Relaxed crystal structures

Sr2Pd9Sb3 (C2/c), relaxed in r2SCAN:
{"group": "C2/c", "cell": {"a": 14.072, "b": 8.017, "c": 10.668, "beta": 116.46}, "sites": [["Sr", "8f", 0.1714, 0.0892, 0.2469], ["Pd", "4e", 0, 0.3778, 0.25], ["Pd", "8f", 0.0575, 0.0815, 0.921], ["Pd", "8f", 0.0904, 0.4166, 0.0202], ["Pd", "8f", 0.1006, 0.3241, 0.7469], ["Pd", "8f", 0.2292, 0.4155, 0.437], ["Sb", "4c", 0.25, 0.25, 0], ["Sb", "8f", 0.0848, 0.2381, 0.4991]]}

SrMg2Sb2 (P-3m1), relaxed in r2SCAN:
{"group": "P-3m1", "cell": {"a": 4.725, "c": 7.86}, "sites": [["Sr", "1a", 0, 0, 0], ["Mg", "2d", "1/3", "2/3", 0.6275], ["Sb", "2d", "1/3", "2/3", 0.2581]]}

LiSrAlSb2 (P3m1), relaxed in r2SCAN:
{"group": "P3m1", "cell": {"a": 4.558, "c": 7.818}, "sites": [["Sr", "1a", 0, 0, 0], ["Al", "1b", "1/3", "2/3", 0.575], ["Li", "1c", "2/3", "1/3", 0.3394], ["Sb", "1b", "1/3", "2/3", 0.2419], ["Sb", "1c", "2/3", "1/3", 0.7086]]}

LiSrAlSb2 (P2/m), relaxed in r2SCAN:
{"group": "P2/m", "cell": {"a": 7.734, "b": 4.519, "c": 8.023, "beta": 90.41}, "sites": [["Li", "2m", 0.3774, 0, 0.6685], ["Sr", "1a", 0, 0, 0], ["Sr", "1f", 0, 0.5, 0.5], ["Al", "2n", 0.3757, 0.5, 0.1655], ["Sb", "2m", 0.2623, 0, 0.3305], ["Sb", "2n", 0.2743, 0.5, 0.8426]]}

SrMgZnSb2 (P3m1), relaxed in r2SCAN:
{"group": "P3m1", "cell": {"a": 4.608, "c": 7.812}, "sites": [["Sr", "1a", 0, 0, 0], ["Zn", "1b", "1/3", "2/3", 0.6261], ["Mg", "1c", "2/3", "1/3", 0.3762], ["Sb", "1b", "1/3", "2/3", 0.2634], ["Sb", "1c", "2/3", "1/3", 0.7372]]}

SrCdZnSb2 (P3m1), relaxed in r2SCAN:
{"group": "P3m1", "cell": {"a": 4.639, "c": 7.822}, "sites": [["Sr", "1a", 0, 0, 0], ["Zn", "1b", "1/3", "2/3", 0.6336], ["Cd", "1c", "2/3", "1/3", 0.3691], ["Sb", "1b", "1/3", "2/3", 0.2592], ["Sb", "1c", "2/3", "1/3", 0.7382]]}

Sr3Mg2CdZn3Sb6 (P31m), relaxed in r2SCAN:
{"group": "P31m", "cell": {"a": 7.996, "c": 7.817}, "sites": [["Sr", "3c", 0.6702, 0, 0], ["Zn", "3c", 0.3345, 0, 0.6282], ["Cd", "1a", 0, 0, 0.3625], ["Mg", "2b", "1/3", "2/3", 0.379], ["Sb", "3c", 0.3392, 0, 0.2624], ["Sb", "1a", 0, 0, 0.7342], ["Sb", "2b", "1/3", "2/3", 0.739]]}

Sr3Mg2CdZn3Sb6 (P3m1), relaxed in r2SCAN:
{"group": "P3m1", "cell": {"a": 4.618, "c": 23.456}, "sites": [["Sr", "1a", 0, 0, 0], ["Sr", "1a", 0, 0, 0.3345], ["Sr", "1a", 0, 0, 0.6672], ["Zn", "1b", "1/3", "2/3", 0.2118], ["Zn", "1b", "1/3", "2/3", 0.5428], ["Zn", "1b", "1/3", "2/3", 0.8755], ["Cd", "1c", "2/3", "1/3", 0.124], ["Mg", "1c", "2/3", "1/3", 0.4595], ["Mg", "1c", "2/3", "1/3", 0.7923], ["Sb", "1b", "1/3", "2/3", 0.0869], ["Sb", "1b", "1/3", "2/3", 0.4219], ["Sb", "1b", "1/3", "2/3", 0.7547], ["Sb", "1c", "2/3", "1/3", 0.2472], ["Sb", "1c", "2/3", "1/3", 0.5796], ["Sb", "1c", "2/3", "1/3", 0.9124]]}

Sr3Mg2CdZn3Sb6 (P31m), relaxed in r2SCAN:
{"group": "P31m", "cell": {"a": 7.998, "c": 15.634}, "sites": [["Sr", "3c", 0.6641, 0, 0], ["Sr", "3c", 0.6655, 0, 0.5007], ["Zn", "3c", 0.3329, 0, 0.3158], ["Zn", "3c", 0.3327, 0, 0.8133], ["Cd", "2b", "1/3", "2/3", 0.1835], ["Mg", "1a", 0, 0, 0.1918], ["Mg", "1a", 0, 0, 0.6886], ["Mg", "2b", "1/3", "2/3", 0.6882], ["Sb", "3c", 0.3272, 0, 0.1309], ["Sb", "3c", 0.3331, 0, 0.632], ["Sb", "1a", 0, 0, 0.371], ["Sb", "2b", "1/3", "2/3", 0.3689], ["Sb", "1a", 0, 0, 0.869], ["Sb", "2b", "1/3", "2/3", 0.8685]]}

Sr3Mg2CdZn3Sb6 (P2/m), relaxed in r2SCAN:
{"group": "P2/m", "cell": {"a": 7.806, "b": 13.84, "c": 8.015, "beta": 90.45}, "sites": [["Sr", "1a", 0, 0, 0], ["Sr", "2i", 0, 0.3346, 0], ["Sr", "1f", 0, 0.5, 0.5], ["Sr", "2k", 0, 0.1649, 0.5], ["Cd", "2m", 0.3628, 0, 0.6685], ["Mg", "4o", 0.3779, 0.3338, 0.6716], ["Zn", "2n", 0.3694, 0.5, 0.1713], ["Zn", "4o", 0.3703, 0.1674, 0.1705], ["Sb", "2m", 0.2597, 0, 0.3245], ["Sb", "4o", 0.2588, 0.3333, 0.3314], ["Sb", "2n", 0.2697, 0.5, 0.8445], ["Sb", "4o", 0.2676, 0.169, 0.846]]}

Sr3Mg2CdZn3Sb6 (Pnma), relaxed in r2SCAN:
{"group": "Pnma", "cell": {"a": 10.91, "b": 13.441, "c": 11.69}, "sites": [["Sr", "4c", 0.2488, 0.25, 0.3046], ["Sr", "8d", 0.2538, 0.5837, 0.3092], ["Zn", "4c", 0.0654, 0.25, 0.6051], ["Zn", "8d", 0.0585, 0.5838, 0.6018], ["Cd", "4c", 0.0847, 0.25, 0.046], ["Mg", "8d", 0.0882, 0.5855, 0.045], ["Sb", "4c", 0.4738, 0.25, 0.6841], ["Sb", "8d", 0.4824, 0.579, 0.6806], ["Sb", "4c", 0.3416, 0.25, 0.0222], ["Sb", "8d", 0.3404, 0.5833, 0.023]]}

Sr3Mg2CdZn3Sb6 (Cm), relaxed in r2SCAN:
{"group": "Cm", "cell": {"a": 7.997, "b": 13.853, "c": 15.603, "beta": 90.04}, "sites": [["Sr", "2a", 0, 0, 0], ["Sr", "2a", 0.0101, 0, 0.4918], ["Sr", "4b", 0.0015, 0.3315, 0.4919], ["Sr", "4b", 0.0074, 0.3322, 0], ["Mg", "2a", 0.3381, 0, 0.8092], ["Mg", "2a", 0.339, 0, 0.306], ["Mg", "4b", 0.3379, 0.3334, 0.8086], ["Cd", "4b", 0.1711, 0.1668, 0.6811], ["Zn", "2a", 0.6704, 0, 0.1815], ["Zn", "2a", 0.6715, 0, 0.6852], ["Zn", "4b", 0.1725, 0.1659, 0.1796], ["Zn", "4b", 0.3373, 0.3338, 0.3138], ["Sb", "2a", 0.3384, 0, 0.1261], ["Sb", "2a", 0.3522, 0, 0.6238], ["Sb", "2a", 0.6712, 0, 0.8662], ["Sb", "2a", 0.679, 0, 0.3604], ["Sb", "4b", 0.1673, 0.1705, 0.3587], ["Sb", "4b", 0.1716, 0.1665, 0.8705], ["Sb", "4b", 0.3306, 0.3406, 0.6231], ["Sb", "4b", 0.3384, 0.3333, 0.1352]]}
